Relaxed structures from a DFT study of a vacancy of O in ZrO2 (P21/c)

They can include metastable forms and reference structures, such as a clean host or a free molecule. Learned potentials proposed many of the starting structures, and made any amorphous part.

A periodic cell (O95Zr48), relaxed in HSE06:
143
Lattice="-4.2917 -10.4497 -5.2508 4.2917 -10.4497 5.2508 -11.1685 5.2249 5.2802" pbc="T T T"
Zr -3.38 -10.225 -3.73
O -4.948 -9.109 -2.744
O -4.49 -11.795 -2.516
O -4.499 -6.57 -2.491
O -2.621 -14.785 -1.829
O -7.767 -9.551 -1.827
O -2.617 -9.549 -1.839
O -2.618 -4.326 -1.833
Zr -6.058 -10.672 -1.524
Zr -6.066 -5.45 -1.514
Zr -3.813 -13.286 -1.1
Zr -8.968 -8.062 -1.086
Zr -3.819 -8.063 -1.094
O -2.105 -17.389 -0.784
O -7.254 -12.161 -0.782
O -2.105 -12.163 -0.792
O -12.42 -6.942 -0.772
O -7.261 -6.94 -0.774
O -2.107 -6.936 -0.786
O -0.218 -19.624 -0.116
O -5.379 -14.403 -0.117
O -0.236 -14.406 -0.129
O -10.533 -9.181 -0.105
O -5.381 -9.181 -0.116
O -0.223 -9.18 -0.125
O -10.533 -3.957 -0.105
O -5.38 -3.959 -0.116
O -0.233 -3.965 -0.121
O -4.922 -11.718 0.126
O -10.085 -6.497 0.143
O -4.931 -6.498 0.146
O -3.05 -13.959 0.794
O -8.204 -8.736 0.807
O -3.048 -8.739 0.791
O -13.349 -3.508 0.819
O -8.201 -3.514 0.801
O -3.049 -3.516 0.801
Zr -1.339 -18.067 1.104
Zr -6.484 -12.834 1.111
Zr -1.339 -12.839 1.103
Zr -11.651 -7.617 1.122
Zr -6.497 -7.615 1.122
Zr -1.34 -7.62 1.108
Zr -11.643 -2.384 1.124
Zr -6.493 -2.393 1.112
Zr -1.341 -2.395 1.095
Zr -4.245 -15.45 1.534
Zr 0.902 -15.451 1.524
Zr -9.398 -10.229 1.546
Zr -4.246 -10.226 1.534
Zr 0.918 -10.225 1.53
Zr -9.4 -5.001 1.543
Zr -4.248 -5.004 1.541
Zr 0.907 -5.01 1.531
Zr -4.244 0.221 1.533
O -2.538 -16.575 1.845
O -2.538 -11.349 1.843
O -2.541 -6.131 1.85
O -2.534 -0.903 1.84
O -7.686 -11.345 1.851
O -12.841 -6.118 1.858
O -7.689 -6.119 1.852
O -7.689 -0.904 1.853
O -5.812 -14.332 2.512
O -0.66 -14.333 2.505
O -10.964 -9.111 2.523
O -5.81 -9.106 2.516
O -0.667 -9.112 2.501
O -10.961 -3.874 2.526
O -5.809 -3.88 2.513
O -0.659 -3.884 2.505
O -5.807 1.342 2.515
O -5.362 -17.018 2.764
O -10.514 -11.808 2.774
O -5.356 -11.792 2.762
O -0.204 -11.795 2.754
O -10.516 -6.567 2.772
O -5.368 -6.566 2.792
O -0.207 -6.571 2.756
O -10.514 -1.327 2.779
O -5.355 -1.342 2.762
O -8.631 -14.778 3.437
O -3.48 -14.777 3.425
O -8.635 -9.554 3.439
O -3.479 -9.546 3.424
O 1.666 -9.537 3.398
O -8.631 -4.32 3.43
O -3.48 -4.327 3.43
O -8.626 0.886 3.441
Zr -6.926 -15.904 3.748
Zr -6.923 -10.673 3.746
Zr -1.77 -10.673 3.733
Zr -1.771 -5.449 3.737
Zr -6.922 -0.224 3.746
Zr -12.077 -10.677 3.755
Zr -12.076 -5.446 3.755
Zr -6.936 -5.447 3.754
Zr -12.088 -0.228 3.761
Zr -9.827 -13.292 4.178
Zr -4.678 -13.286 4.164
Zr 0.473 -13.287 4.156
Zr -9.833 -8.06 4.175
Zr -4.677 -8.067 4.175
Zr 0.48 -8.066 4.153
Zr -9.83 -2.831 4.175
Zr -4.673 -2.829 4.158
Zr -9.841 2.378 4.184
O -8.119 -12.164 4.484
O -2.968 -12.164 4.471
O 2.178 -12.168 4.469
O -8.129 -6.931 4.475
O -2.976 -6.932 4.485
O -8.117 -1.717 4.487
O -6.237 -9.191 5.147
O -1.087 -9.181 5.135
O -6.235 -3.952 5.139
O -10.942 -11.718 5.407
O -5.785 -11.724 5.397
O -0.637 -11.721 5.384
O -10.943 -6.495 5.405
O -0.64 -6.493 5.388
O -10.944 -1.276 5.408
O -5.788 -1.271 5.397
O -10.93 3.955 5.358
O -5.8 -6.5 5.462
O 1.247 -8.741 6.044
O -9.087 -8.733 6.07
O -3.899 -8.748 6.054
O -9.055 -3.519 6.057
O -3.905 -3.495 6.055
O -9.074 1.718 6.084
Zr -7.367 -7.617 6.388
Zr -2.198 -7.615 6.368
Zr -7.351 -2.398 6.375
Zr -5.097 -10.225 6.8
Zr -5.094 -4.987 6.784
O -8.544 -11.335 7.113
O -8.529 -6.121 7.122
O -3.415 -6.141 7.117
O -8.551 -0.905 7.114
O -6.635 -9.04 7.789
O -6.667 -3.913 7.775
Zr -7.779 -5.46 9.014
